Relaxed structures from a DFT study of CH2CH(CH)O adsorbed on Pt(111)

They can include metastable forms and reference structures, such as a clean host or a free molecule. Learned potentials proposed many of the starting structures, and made any amorphous part.

A slab (C3H4OPt76), relaxed in rev-vdW-DF2 with the first 38 atoms held:
84
Lattice="12.1874 0 0 -6.0937 10.5546 0 0 0 22.5" pbc="T T F"
Pt 0 0 6
Pt 4.811 0.555 6
Pt 9.622 1.111 6
Pt 2.245 1.667 6
Pt 7.056 2.222 6
Pt -0.321 2.777 6
Pt 4.49 3.333 6
Pt 9.301 3.889 6
Pt 1.924 4.444 6
Pt 6.735 5 6
Pt -0.641 5.555 6
Pt 4.169 6.111 6
Pt -3.207 6.666 6
Pt 1.604 7.222 6
Pt 6.414 7.777 6
Pt -0.962 8.333 6
Pt 3.849 8.888 6
Pt -3.528 9.444 6
Pt 1.283 9.999 6
Pt 3.207 0.37 8.283
Pt 8.018 0.926 8.283
Pt 0.641 1.481 8.283
Pt 5.452 2.037 8.283
Pt 10.263 2.592 8.283
Pt 2.886 3.148 8.283
Pt 7.697 3.703 8.283
Pt 0.321 4.259 8.283
Pt 5.132 4.814 8.283
Pt -2.245 5.37 8.283
Pt 2.566 5.925 8.283
Pt 7.377 6.481 8.283
Pt 0 7.036 8.283
Pt 4.811 7.592 8.283
Pt -2.566 8.147 8.283
Pt 2.245 8.703 8.283
Pt -5.132 9.258 8.283
Pt -0.321 9.814 8.283
Pt 4.49 10.369 8.283
Pt 6.413 0.718 10.544
Pt 11.237 1.303 10.538
Pt 3.864 1.85 10.531
Pt 8.666 2.396 10.523
Pt 1.303 2.981 10.535
Pt 6.107 3.51 10.526
Pt -1.276 4.094 10.52
Pt 3.554 4.648 10.53
Pt 8.345 5.189 10.532
Pt 0.991 5.766 10.539
Pt 5.798 6.315 10.546
Pt -1.588 6.868 10.531
Pt 0.643 8.526 10.543
Pt 1.615 0.19 10.587
Pt 3.242 7.444 10.58
Pt -4.156 7.983 10.558
Pt 5.475 9.085 10.6
Pt -1.965 9.628 10.605
Pt 2.915 10.158 10.591
Pt 0.026 0.24 12.816
Pt 9.609 1.152 12.813
Pt 2.314 1.743 12.825
Pt 7.075 2.209 12.825
Pt -0.291 2.912 12.814
Pt 4.529 3.333 12.826
Pt 9.33 3.898 12.826
Pt 1.974 4.504 12.832
Pt 6.767 4.941 12.825
Pt -0.59 5.604 12.829
Pt 4.213 6.108 12.82
Pt -3.126 6.626 12.803
Pt 1.662 7.265 12.842
Pt -0.936 8.354 12.847
Pt 1.306 10.01 12.842
Pt 4.792 0.544 12.853
Pt 6.499 7.653 12.871
Pt 3.992 8.9 13.039
Pt -3.608 9.42 13.092
C -4.96 8.602 14.493
O 0.115 0.228 14.808
C 4.704 8.896 15.016
H -4.374 7.96 15.17
C 6.143 9.439 15.202
H 4.599 7.874 15.407
H 4.007 9.577 15.533
H 6.355 9.431 16.297

A slab (C3H4OPt76), relaxed in rev-vdW-DF2 with the first 38 atoms held:
84
Lattice="12.1874 0 0 -6.0937 10.5546 0 0 0 22.5" pbc="T T F"
Pt 0 0 6
Pt 4.811 0.555 6
Pt 9.622 1.111 6
Pt 2.245 1.667 6
Pt 7.056 2.222 6
Pt -0.321 2.777 6
Pt 4.49 3.333 6
Pt 9.301 3.889 6
Pt 1.924 4.444 6
Pt 6.735 5 6
Pt -0.641 5.555 6
Pt 4.169 6.111 6
Pt -3.207 6.666 6
Pt 1.604 7.222 6
Pt 6.414 7.777 6
Pt -0.962 8.333 6
Pt 3.849 8.888 6
Pt -3.528 9.444 6
Pt 1.283 9.999 6
Pt 3.207 0.37 8.283
Pt 8.018 0.926 8.283
Pt 0.641 1.481 8.283
Pt 5.452 2.037 8.283
Pt 10.263 2.592 8.283
Pt 2.886 3.148 8.283
Pt 7.697 3.703 8.283
Pt 0.321 4.259 8.283
Pt 5.132 4.814 8.283
Pt -2.245 5.37 8.283
Pt 2.566 5.925 8.283
Pt 7.377 6.481 8.283
Pt 0 7.036 8.283
Pt 4.811 7.592 8.283
Pt -2.566 8.147 8.283
Pt 2.245 8.703 8.283
Pt -5.132 9.258 8.283
Pt -0.321 9.814 8.283
Pt 4.49 10.369 8.283
Pt 1.615 0.173 10.533
Pt 6.434 0.723 10.534
Pt 11.232 1.29 10.538
Pt 3.863 1.841 10.534
Pt 8.668 2.401 10.533
Pt 1.292 2.954 10.523
Pt 6.105 3.511 10.54
Pt -1.27 4.073 10.535
Pt 3.543 4.634 10.549
Pt 8.344 5.184 10.537
Pt -1.591 6.849 10.542
Pt -4.162 7.956 10.53
Pt -1.901 9.615 10.537
Pt 0.982 5.752 10.56
Pt 5.759 6.29 10.574
Pt 3.214 7.413 10.58
Pt 0.671 8.489 10.589
Pt 5.446 9.065 10.563
Pt 2.905 10.166 10.57
Pt 0.043 0.016 12.823
Pt 4.838 0.554 12.831
Pt 9.642 1.137 12.829
Pt 2.276 1.662 12.827
Pt 7.08 2.227 12.834
Pt -0.303 2.778 12.83
Pt 4.518 3.319 12.824
Pt 9.322 3.894 12.829
Pt 1.929 4.402 12.794
Pt 6.777 4.992 12.837
Pt -0.63 5.551 12.826
Pt -3.175 6.67 12.834
Pt 6.476 7.79 12.825
Pt -0.941 8.339 12.849
Pt -3.494 9.449 12.83
Pt 1.296 10.02 12.835
Pt 4.222 6.116 12.88
Pt 1.627 7.216 12.982
Pt 3.894 8.932 12.958
C 2.126 6.893 14.908
C 3.889 8.84 15.025
O 3.47 6.302 15.077
H 4.937 8.859 15.366
H 3.392 9.755 15.387
H 1.371 6.354 15.49
C 3.174 7.665 15.594
H 3.17 7.636 16.694

A slab (C3H4OPt76), relaxed in rev-vdW-DF2 with the first 38 atoms held:
84
Lattice="12.1874 0 0 -6.0937 10.5546 0 0 0 22.5" pbc="T T F"
Pt 0 0 6
Pt 4.811 0.555 6
Pt 9.622 1.111 6
Pt 2.245 1.667 6
Pt 7.056 2.222 6
Pt -0.321 2.777 6
Pt 4.49 3.333 6
Pt 9.301 3.889 6
Pt 1.924 4.444 6
Pt 6.735 5 6
Pt -0.641 5.555 6
Pt 4.169 6.111 6
Pt -3.207 6.666 6
Pt 1.604 7.222 6
Pt 6.414 7.777 6
Pt -0.962 8.333 6
Pt 3.849 8.888 6
Pt -3.528 9.444 6
Pt 1.283 9.999 6
Pt 3.207 0.37 8.283
Pt 8.018 0.926 8.283
Pt 0.641 1.481 8.283
Pt 5.452 2.037 8.283
Pt 10.263 2.592 8.283
Pt 2.886 3.148 8.283
Pt 7.697 3.703 8.283
Pt 0.321 4.259 8.283
Pt 5.132 4.814 8.283
Pt -2.245 5.37 8.283
Pt 2.566 5.925 8.283
Pt 7.377 6.481 8.283
Pt 0 7.036 8.283
Pt 4.811 7.592 8.283
Pt -2.566 8.147 8.283
Pt 2.245 8.703 8.283
Pt -5.132 9.258 8.283
Pt -0.321 9.814 8.283
Pt 4.49 10.369 8.283
Pt 1.637 0.135 10.538
Pt 11.261 1.268 10.526
Pt 3.872 1.819 10.529
Pt 1.309 2.933 10.527
Pt 3.544 4.607 10.535
Pt 0.973 5.711 10.515
Pt 5.783 6.278 10.532
Pt 3.212 7.394 10.518
Pt 0.644 8.505 10.534
Pt 5.475 9.046 10.524
Pt -1.899 9.601 10.541
Pt 2.895 10.169 10.524
Pt 6.452 0.77 10.598
Pt 8.686 2.413 10.582
Pt 6.117 3.511 10.56
Pt -1.297 4.036 10.603
Pt 8.345 5.148 10.607
Pt -1.61 6.816 10.568
Pt -4.132 7.896 10.588
Pt 4.835 0.482 12.843
Pt 9.713 1.003 12.781
Pt 2.311 1.586 12.833
Pt -0.156 2.664 12.847
Pt 4.487 3.26 12.81
Pt 1.977 4.385 12.839
Pt -0.505 5.532 12.797
Pt 4.121 6.112 12.823
Pt 1.638 7.192 12.821
Pt 6.412 7.771 12.83
Pt -0.927 8.282 12.835
Pt 3.879 8.845 12.827
Pt -3.482 9.365 12.848
Pt 1.328 9.938 12.836
Pt -6.027 10.486 12.838
Pt 7.076 2.15 12.896
Pt 6.566 5.032 12.867
Pt 9.565 3.764 13.01
Pt -3.249 6.565 12.987
O 8.275 3.075 14.542
C -2.969 5.213 14.467
C 6.72 4.925 14.927
H -2.113 5.449 15.116
C 8.106 4.405 15.152
H 5.961 4.234 15.324
H 6.581 5.927 15.358
H 8.316 4.26 16.231

A slab (C3H4OPt76), relaxed in rev-vdW-DF2 with the first 38 atoms held:
84
Lattice="12.1874 0 0 -6.0937 10.5546 0 0 0 22.5" pbc="T T F"
Pt 0 0 6
Pt 4.811 0.555 6
Pt 9.622 1.111 6
Pt 2.245 1.667 6
Pt 7.056 2.222 6
Pt -0.321 2.777 6
Pt 4.49 3.333 6
Pt 9.301 3.889 6
Pt 1.924 4.444 6
Pt 6.735 5 6
Pt -0.641 5.555 6
Pt 4.169 6.111 6
Pt -3.207 6.666 6
Pt 1.604 7.222 6
Pt 6.414 7.777 6
Pt -0.962 8.333 6
Pt 3.849 8.888 6
Pt -3.528 9.444 6
Pt 1.283 9.999 6
Pt 3.207 0.37 8.283
Pt 8.018 0.926 8.283
Pt 0.641 1.481 8.283
Pt 5.452 2.037 8.283
Pt 10.263 2.592 8.283
Pt 2.886 3.148 8.283
Pt 7.697 3.703 8.283
Pt 0.321 4.259 8.283
Pt 5.132 4.814 8.283
Pt -2.245 5.37 8.283
Pt 2.566 5.925 8.283
Pt 7.377 6.481 8.283
Pt 0 7.036 8.283
Pt 4.811 7.592 8.283
Pt -2.566 8.147 8.283
Pt 2.245 8.703 8.283
Pt -5.132 9.258 8.283
Pt -0.321 9.814 8.283
Pt 4.49 10.369 8.283
Pt 6.435 0.733 10.529
Pt 11.242 1.284 10.527
Pt 3.857 1.85 10.536
Pt 8.679 2.409 10.535
Pt 1.286 2.963 10.528
Pt 6.112 3.514 10.521
Pt -1.28 4.072 10.537
Pt 3.538 4.629 10.535
Pt 0.958 5.742 10.536
Pt 3.221 7.401 10.537
Pt 0.65 8.512 10.521
Pt 2.913 10.172 10.533
Pt 1.623 0.164 10.571
Pt 8.366 5.216 10.595
Pt 5.791 6.296 10.551
Pt -1.626 6.846 10.585
Pt -4.153 7.945 10.603
Pt 5.484 9.042 10.573
Pt -1.935 9.626 10.572
Pt -0.005 0.044 12.826
Pt 4.873 0.587 12.819
Pt 9.647 1.104 12.835
Pt 2.261 1.724 12.825
Pt 7.094 2.206 12.831
Pt -0.3 2.788 12.832
Pt 4.508 3.334 12.83
Pt 9.33 3.85 12.842
Pt 1.95 4.452 12.828
Pt 6.734 4.923 12.789
Pt -0.598 5.543 12.826
Pt 4.176 6.105 12.829
Pt 1.644 7.219 12.832
Pt -0.87 8.346 12.793
Pt 3.869 8.897 12.841
Pt 1.329 10.002 12.827
Pt 6.395 7.817 12.922
Pt -3.472 9.528 12.881
Pt -3.137 6.615 13.121
C 7.436 7.175 14.479
O -3.611 9.34 14.875
H 7.043 6.315 15.047
C -2.601 7.129 15.104
H -1.641 7.665 15.156
C -3.818 8.039 15.324
H -2.594 6.211 15.705
H -4.133 8.116 16.387

A slab (C3H4OPt76), relaxed in rev-vdW-DF2 with the first 38 atoms held:
84
Lattice="12.1874 0 0 -6.0937 10.5546 0 0 0 22.5" pbc="T T F"
Pt 0 0 6
Pt 4.811 0.555 6
Pt 9.622 1.111 6
Pt 2.245 1.667 6
Pt 7.056 2.222 6
Pt -0.321 2.777 6
Pt 4.49 3.333 6
Pt 9.301 3.889 6
Pt 1.924 4.444 6
Pt 6.735 5 6
Pt -0.641 5.555 6
Pt 4.169 6.111 6
Pt -3.207 6.666 6
Pt 1.604 7.222 6
Pt 6.414 7.777 6
Pt -0.962 8.333 6
Pt 3.849 8.888 6
Pt -3.528 9.444 6
Pt 1.283 9.999 6
Pt 3.207 0.37 8.283
Pt 8.018 0.926 8.283
Pt 0.641 1.481 8.283
Pt 5.452 2.037 8.283
Pt 10.263 2.592 8.283
Pt 2.886 3.148 8.283
Pt 7.697 3.703 8.283
Pt 0.321 4.259 8.283
Pt 5.132 4.814 8.283
Pt -2.245 5.37 8.283
Pt 2.566 5.925 8.283
Pt 7.377 6.481 8.283
Pt 0 7.036 8.283
Pt 4.811 7.592 8.283
Pt -2.566 8.147 8.283
Pt 2.245 8.703 8.283
Pt -5.132 9.258 8.283
Pt -0.321 9.814 8.283
Pt 4.49 10.369 8.283
Pt 1.587 0.183 10.529
Pt 6.431 0.737 10.521
Pt 11.223 1.284 10.539
Pt 3.836 1.841 10.525
Pt 1.257 2.965 10.534
Pt 6.086 3.512 10.529
Pt 3.517 4.627 10.537
Pt 0.949 5.74 10.525
Pt -1.621 6.857 10.542
Pt 3.213 7.403 10.533
Pt 0.653 8.518 10.526
Pt -1.925 9.625 10.532
Pt 2.915 10.175 10.542
Pt 8.68 2.446 10.612
Pt -1.326 4.081 10.589
Pt 8.311 5.203 10.597
Pt 5.773 6.294 10.585
Pt -4.194 7.962 10.558
Pt 5.478 9.027 10.605
Pt 4.812 0.562 12.826
Pt 9.636 1.085 12.834
Pt 2.21 1.674 12.827
Pt 7.033 2.169 12.807
Pt -0.348 2.785 12.829
Pt 4.394 3.285 12.82
Pt 1.88 4.446 12.829
Pt -0.627 5.591 12.809
Pt 4.112 6.116 12.833
Pt -3.102 6.825 12.847
Pt 1.622 7.235 12.829
Pt -0.891 8.38 12.828
Pt -3.521 9.528 12.806
Pt 1.309 10.003 12.824
Pt 6.09 10.542 12.843
Pt 6.537 4.879 12.885
Pt 3.901 8.856 12.859
Pt 9.198 3.974 12.981
Pt 6.504 7.647 13.117
C 7.955 6.902 14.5
O 9.032 4.689 14.872
C 6.608 4.83 14.958
C 7.924 5.526 15.209
H -4.044 7.752 15.175
H 6.618 3.792 15.316
H 5.745 5.375 15.364
H 8.064 5.697 16.301
